Relaxed structures from a DFT study of N on O's site in amorphous InGaZnO4

They can include metastable forms and reference structures, such as a clean host or a free molecule. Learned potentials proposed many of the starting structures, and made any amorphous part.

A periodic cell (Ga24In24NO95Zn24, charge -1), relaxed in HSE06:
168
Lattice="12.855 0 0 0 12.855 0 0 0 12.855" pbc="T T T"
O 5.603 7.483 0.21
O 11.285 8.644 0.341
O 8.307 7.415 0.416
O 0.796 7.557 0.397
In 2.772 7.823 0.486
O 2.958 9.887 0.651
Zn 4.701 10.798 0.887
In 7.919 11.607 0.874
O 0.787 3.79 1.011
O 0.262 10.913 0.992
Zn 7.906 3.294 1.12
Ga 6.708 8.689 1.109
Zn 11.247 10.498 1.087
Ga 5.749 0.726 1.177
Ga 10.232 1.057 1.413
In 5.258 5.772 1.414
Zn 0.778 0.499 1.5
In 11.686 4.138 1.467
Zn 2.543 3.031 1.575
O 9.867 2.886 1.702
O 11.141 6.043 1.688
Zn 12.338 7.489 1.772
Zn 9.365 6.67 1.906
O 8.113 9.717 1.862
O 4.359 1.606 2.048
O 11.815 0.476 2.057
O 6.681 4.466 2.098
O 3.55 6.875 2.101
O 6.145 11.992 2.063
O 6.98 1.859 2.167
O 2.278 12.22 2.172
O 5.392 9.438 2.272
O 9.053 12.802 2.298
O 3.798 4.258 2.675
In 1.379 10.487 2.753
O 1.558 1.836 2.948
O 10.597 10.543 2.975
O 6.212 6.859 3.09
In 5.499 2.999 3.186
O 0.28 8.588 3.19
O 8.963 5.207 3.439
O 9.839 7.87 3.401
Ga 9.099 9.52 3.371
In 3.203 0.64 3.494
Ga 3.027 5.678 3.451
Zn 4.682 8.116 3.548
Zn 7.958 0.876 3.629
O 11.795 3.795 3.616
O 1.25 6.065 3.633
Zn 11.098 12.345 3.698
Zn 9.837 3.333 3.795
O 2.739 9.312 3.805
In 6.106 10.852 3.771
Ga 7.163 5.52 3.906
Zn 11.765 9.479 4.189
Ga 1.667 7.862 4.316
O 12.834 11.225 4.308
In 0.1 1.971 4.427
Ga 0.048 4.985 4.533
O 4.292 11.99 4.526
O 11.075 1.196 4.647
O 4.352 2.003 4.747
O 8.515 2.362 4.756
O 3.467 6.915 4.783
O 7.954 9.899 4.752
O 6.287 4.162 4.881
In 9.947 6.43 4.886
O 6.934 12.589 4.952
O 5.371 9.355 5.055
Zn 3.626 10.293 5.281
O 1.01 3.655 5.351
O 11.926 6.234 5.373
O 7.875 6.633 5.51
O 10.953 8.959 5.819
In 5.197 0.466 5.929
O 0.931 0.669 5.869
O 9.935 11.872 5.949
Zn 4.713 3.619 5.956
Ga 0.552 11.763 5.976
O 1.238 8.124 6.083
In 6.939 8.473 6.134
Zn 8.08 11.484 6.058
O 2.141 10.983 6.35
Zn 10.402 0.942 6.456
In 7.651 2.837 6.538
O 9.78 4.987 6.513
O 3.454 4.789 6.669
Zn 12.312 7.747 6.652
Ga 10.693 10.472 6.818
In 3.822 6.864 6.918
Ga 1.864 3.905 6.991
O 5.656 2.258 7.07
Ga 8.259 5.748 7.218
O 5.832 7.061 7.234
Ga 1.98 9.395 7.196
O 3.826 9.134 7.253
O 8.62 1.167 7.396
O 12.332 11.08 7.385
O 7.125 10.298 7.476
Zn 11.48 5.232 7.566
O 11.739 1.796 7.657
Zn 0.789 1.176 7.786
O 2.409 2.338 7.802
O 0.616 4.982 7.755
O 4.59 12.613 7.757
O 7.498 4.283 8.06
O 11.444 7.092 8.154
O 8.323 7.308 8.163
In 5.119 10.64 8.209
O 9.782 10.024 8.334
In 4.274 1.945 8.683
O 2.766 6.981 8.696
O 1.183 9.27 8.773
Zn 6.578 7.164 9.028
Ga 8.496 1.065 9.208
Ga 11.316 2.611 9.213
In 10.001 8.041 9.183
Ga 8.247 10.653 9.203
O 1.041 12.649 9.19
O 11.227 4.438 9.354
In 12.606 10.519 9.53
In 1.353 5.743 9.555
Zn 2.807 12.065 9.63
O 3.807 10.486 9.796
O 6.862 1.607 9.861
O 9.632 2.293 9.905
O 6.498 11.245 9.855
O 9.04 12.271 9.925
O 4.832 3.506 9.962
In 2.901 8.662 9.95
In 6.871 3.778 10.13
O 5.367 8.175 10.14
O 3.944 0.724 10.367
O 8.312 9.204 10.443
O 12.507 1.992 10.463
O 11.314 9.081 10.543
O 6.677 5.881 10.563
N 1.998 4.173 10.657
O 12.702 6.561 10.833
Ga 0.418 0.362 10.911
Ga 11.217 5.483 10.863
O 11.905 11.953 10.923
In 5.902 0.055 11.007
O 9.793 6.669 10.971
Zn 6.329 9.569 10.987
O 1.056 9.48 11.265
Ga 3.657 3.912 11.379
Ga 5.089 6.748 11.41
O 3.256 7.289 11.446
Ga 10.176 12.317 11.416
O 2.025 12.09 11.556
Zn 9.781 2.836 11.765
Ga 12.619 8.194 11.791
In 0.617 3.293 11.857
Zn 8.171 5.962 11.872
O 8.108 3.921 12.043
O 11.314 4.088 12.137
In 9.567 8.781 12.082
Ga 3.059 0.789 12.162
O 4.691 5.123 12.336
O 10.107 0.996 12.428
O 1.096 1.238 12.511
O 3.417 2.551 12.64
Ga 1.564 10.656 12.575
O 9.695 10.988 12.647
O 7.085 0.415 12.662
O 6.46 10.189 12.748
O 4.525 12.64 12.786
